Relaxed surfaces of Cu6CrO8 (Fm-3m)

Miller indices refer to the conventional cell with roughly a = 9.1 Å. A slab's termination, or an adsorbate's site, needn't be the most stable one. Unless it was free, the lattice is the bulk crystal's, which may come from another functional.

A (110) slab (4 Cr, 24 Cu and 32 O atoms, net moment 10 μB), relaxed in r2SCAN:
60
Lattice="6.3658 0 0 -0.0006 8.9981 0 0 0 27.2844" pbc="T T F"
O 0.005 1.282 7.439
O 3.187 3.123 7.383
Cu 1.609 2.188 7.503
Cu 4.757 2.176 7.548
O 4.904 7.976 8.649
Cu 3.16 4.37 8.748
O 1.549 7.957 8.675
Cu 3.217 8.967 8.888
Cr 0.014 0.13 9.051
O 1.845 1.27 9.123
O 4.585 1.243 9.207
O 3.18 6.021 9.486
Cu 1.615 6.785 10.107
Cu 4.796 6.774 10.108
O 3.261 3.397 10.409
O 0.047 7.733 10.569
Cu 1.676 2.296 10.682
Cu 4.813 2.302 10.718
O 0.057 1.238 10.755
O 1.632 5.698 11.67
O 4.816 5.684 11.689
Cu 0.043 4.528 11.971
Cr 3.222 4.466 12.059
Cu 0.05 8.889 12.069
O 1.484 3.26 12.306
O 4.987 3.266 12.328
O 0.028 7.461 13.21
Cu 1.667 6.65 13.413
Cu 4.758 6.647 13.419
O 0.045 1.067 13.577
O 3.208 5.573 13.725
Cu 1.607 2.14 13.881
Cu 4.856 2.137 13.886
O 3.234 2.992 14.085
O 1.786 7.777 14.979
O 4.692 7.781 15.011
Cu 3.261 4.414 15.237
Cu 3.229 0.027 15.323
Cr 0.053 8.966 15.256
O 1.657 1.185 15.617
O 4.819 1.209 15.632
O 3.262 5.758 16.567
Cu 1.635 6.808 16.609
Cu 4.871 6.806 16.615
O 3.259 3.243 16.729
O 0.058 7.904 16.927
Cu 1.656 2.29 17.189
Cu 4.819 2.297 17.196
O 0.032 1.546 17.789
O 1.429 5.725 18.116
O 5.082 5.726 18.109
Cr 3.238 4.624 18.25
Cu 0.065 4.426 18.457
Cu 0.042 8.91 18.57
O 4.729 3.434 18.663
O 1.766 3.45 18.663
Cu 1.645 6.682 19.738
O 3.261 5.802 19.82
Cu 4.895 6.659 19.761
O 0.084 7.635 19.903

A (111) slab (2 Cr, 12 Cu and 16 O atoms, net moment 2 μB), relaxed in r2SCAN with the first 15 atoms held:
30
Lattice="6.3581 0 0 3.1749 5.5176 0 0 0 23.2703" pbc="T T F"
O 6.36 0.005 9.973
Cu 1.592 0.927 10.453
Cu 4.771 0.927 10.453
Cu 3.179 3.686 10.453
O 3.182 1.849 10.933
O 1.456 0.853 12.347
O 4.915 0.862 12.349
O 3.184 3.846 12.337
Cr 3.184 1.855 13.052
Cu 6.363 1.855 13.052
Cu 4.771 4.613 13.052
Cu 7.95 4.613 13.052
O 7.811 2.847 13.754
O 4.912 2.856 13.756
O 6.359 5.381 13.766
O 6.382 1.873 7.233
O 4.767 4.605 7.235
O 7.935 4.571 7.238
Cu 4.788 2.782 7.832
Cu 7.948 2.766 7.838
Cu 6.354 5.501 7.834
Cr 6.356 0.013 7.964
O 4.586 1.037 8.573
O 1.8 1.054 8.591
O 3.172 3.44 8.594
O 3.185 1.84 15.455
Cu 4.824 2.769 15.684
Cu 7.895 2.786 15.69
Cu 6.35 5.447 15.714
O 6.353 3.66 16.25

A (331) slab (5 Cr, 30 Cu and 40 O atoms, net moment 11.5 μB), relaxed in r2SCAN with the first 31 atoms held:
75
Lattice="6.3658 0 0 -3.1717 13.8672 0 0 0 25.9294" pbc="T T F"
O 3.198 3.522 10.904
Cu 1.597 2.555 11.271
Cu 4.78 2.555 11.271
Cu 0.012 9.488 11.271
O -0.003 1.587 11.637
O 1.465 6.299 12.024
O 4.921 6.298 12.013
O 3.2 13.074 12.202
Cu 0.012 5.109 12.303
Cr 3.195 5.109 12.303
Cu -1.574 12.043 12.303
Cu 1.609 12.043 12.303
O 0.018 11.011 12.404
O 1.469 3.921 12.593
O 4.925 3.919 12.583
O 0.027 8.632 12.97
Cu 0.012 0.73 13.336
Cu -1.574 7.664 13.336
Cu 1.609 7.664 13.336
O 3.192 6.696 13.702
O -1.706 11.409 14.089
O 1.75 11.407 14.078
O 3.2 4.316 14.267
Cu 1.61 3.285 14.369
Cu 4.793 3.285 14.369
Cr 0.024 10.219 14.369
Cu 3.207 10.219 14.369
O 0.019 2.254 14.47
O 1.754 9.029 14.648
O -1.702 9.03 14.659
O 3.222 13.741 15.035
O 0.005 1.291 7.564
Cu 3.198 13.397 7.908
O 3.201 2.975 8.029
Cu 1.628 2.029 8.106
Cu 4.77 2.019 8.136
O 3.189 11.667 8.388
Cu 3.183 4.415 9.167
Cu -1.571 11.264 9.218
Cu 1.571 11.264 9.205
O 0.005 10.442 9.595
O 3.181 6.208 9.7
O 1.634 1.188 9.883
O 4.73 1.191 9.89
Cu 3.183 0.017 10.146
Cu -1.561 6.946 10.21
Cu 1.566 6.963 10.22
O 0 7.883 10.179
Cr 0.003 0.065 10.449
O -1.529 12.721 10.48
O 1.562 12.707 10.486
Cu 3.211 5.811 15.35
Cu -1.546 12.808 15.417
Cu 1.611 12.81 15.412
O 0.03 11.881 15.659
O 1.828 2.647 16.107
O 4.587 2.647 16.116
Cr 0.022 1.48 16.344
O 0.022 9.364 16.251
Cu 3.207 1.413 16.441
O 3.21 7.363 16.421
Cu -1.528 8.373 16.426
Cu 1.574 8.369 16.422
O 1.655 0.35 16.697
O 4.759 0.35 16.695
O 3.207 4.888 16.998
Cu 1.575 3.916 17.491
Cu 4.844 3.918 17.495
O 0.028 2.8 17.728
Cr 3.206 6.422 18.137
O -1.486 7.59 18.133
O 1.542 7.587 18.136
Cu 0.025 6.481 18.464
O 1.546 5.356 18.714
O 4.868 5.361 18.717
